Relaxed structures: Ge/Si0.40625Ge0.5625Sn0.03125 on Si(001)

Each layer is strained to the substrate's lattice, and an alloy is one quasirandom cell.

Bulk Si0.40625Ge0.5625Sn0.03125, strained in its (001) plane (18 Ge, 13 Si and 1 Sn atoms), relaxed in r2SCAN+rVV10:
32
Lattice="7.682 0 0 0 7.682 0 0 0 11.3862" pbc="T T T"
Ge 3.803 0.004 0.743
Si 0.004 3.833 0.728
Si 3.837 3.837 0.723
Ge 0.038 0.008 0.755
Ge 1.924 3.846 2.147
Ge 5.757 3.816 2.121
Ge 5.735 0.028 2.152
Si 1.947 7.681 2.179
Si 1.964 1.893 3.535
Si 5.713 1.924 3.555
Si 1.943 5.794 3.555
Ge 5.738 5.761 3.578
Ge 0 1.835 4.853
Si 0.031 5.848 4.884
Si 3.833 1.946 4.964
Si 3.806 5.737 4.992
Ge 3.857 0.007 6.369
Si 3.805 3.833 6.376
Sn 0.039 3.854 6.389
Ge 7.662 7.665 6.387
Ge 1.924 0.026 7.834
Si 5.754 7.68 7.804
Si 2.041 3.811 7.89
Ge 5.649 3.843 7.855
Si 1.942 1.935 9.253
Ge 5.746 1.884 9.253
Ge 1.944 5.742 9.254
Ge 5.742 5.798 9.256
Ge 0.034 1.946 10.672
Ge 3.811 1.927 10.698
Ge 0.004 5.737 10.7
Ge 3.84 5.753 10.725

A superlattice of the two layers (73 Ge, 22 Si and 1 Sn atoms), relaxed in r2SCAN:
96
Lattice="7.682 0 0 0 7.682 0 0 0 34.5105" pbc="T T T"
Ge 3.837 0.004 0.659
Ge 3.832 3.837 0.666
Ge 0.012 3.864 0.705
Ge 0.006 7.658 0.69
Ge 1.929 0.002 2.144
Ge 5.753 3.846 2.135
Ge 5.755 7.677 2.133
Ge 1.931 3.839 2.156
Ge 1.923 1.918 3.605
Ge 5.76 1.92 3.588
Ge 1.93 5.764 3.603
Ge 5.753 5.762 3.599
Ge 3.846 1.92 5.057
Ge 7.679 1.92 5.055
Ge 0 5.762 5.051
Ge 3.842 5.762 5.068
Ge 3.843 0.002 6.518
Ge 7.681 -0.001 6.514
Ge -0.001 3.842 6.515
Ge 3.842 3.839 6.52
Ge 1.921 0.001 7.973
Ge 5.762 0.001 7.974
Ge 1.92 3.84 7.977
Ge 5.763 3.841 7.978
Ge 1.921 1.919 9.436
Ge 5.761 1.918 9.435
Ge 1.921 5.764 9.435
Ge 5.761 5.765 9.433
Ge 3.842 1.919 10.897
Ge 7.681 1.916 10.891
Ge 3.843 5.764 10.896
Ge 7.68 5.767 10.89
Ge 7.677 3.842 12.337
Ge 3.842 0 12.362
Ge 7.68 0.001 12.358
Ge 3.844 3.843 12.353
Ge 1.917 -0.001 13.819
Ge 5.763 0.002 13.825
Ge 1.91 3.843 13.792
Ge 5.77 3.841 13.809
Ge 1.912 1.934 15.258
Ge 5.767 1.929 15.28
Ge 1.908 5.75 15.264
Ge 5.771 5.756 15.275
Ge 0.009 1.941 16.745
Ge 3.829 1.959 16.716
Ge 3.834 5.725 16.708
Ge 0.003 5.744 16.753
Si 3.831 3.846 18.15
Ge 3.806 7.679 18.116
Ge 0.025 0.005 18.205
Si 0.006 3.839 18.166
Ge 5.712 0.02 19.581
Ge 1.925 3.848 19.584
Ge 5.753 3.825 19.55
Si 1.961 7.68 19.59
Si 1.97 1.888 20.96
Si 5.704 1.925 20.979
Si 1.948 5.801 20.984
Ge 5.731 5.761 21.019
Ge 7.68 1.834 22.275
Si 0.034 5.85 22.315
Si 3.832 1.947 22.398
Si 3.802 5.736 22.432
Ge 3.857 0.008 23.805
Si 3.801 3.832 23.814
Sn 0.041 3.852 23.825
Ge 7.662 7.667 23.819
Si 5.754 7.68 25.24
Ge 1.925 0.028 25.271
Si 2.044 3.81 25.333
Ge 5.643 3.842 25.296
Si 1.949 1.933 26.696
Ge 5.74 1.879 26.695
Ge 1.95 5.745 26.697
Ge 5.737 5.803 26.698
Ge 0.036 1.948 28.104
Ge 0.004 5.733 28.135
Ge 3.81 1.913 28.157
Ge 3.841 5.765 28.184
Si 0.003 3.831 29.549
Ge 0.043 0.008 29.568
Ge 3.802 0.003 29.63
Si 3.841 3.835 29.551
Ge 5.761 3.811 30.949
Ge 5.776 0.028 31.005
Ge 1.923 3.843 30.966
Si 1.909 7.678 31.044
Si 1.939 1.912 32.379
Si 5.744 1.933 32.402
Ge 5.769 5.748 32.415
Si 1.916 5.768 32.4
Ge 0.006 1.928 33.77
Si 3.836 1.924 33.756
Si 0.03 5.753 33.79
Si 3.814 5.758 33.776
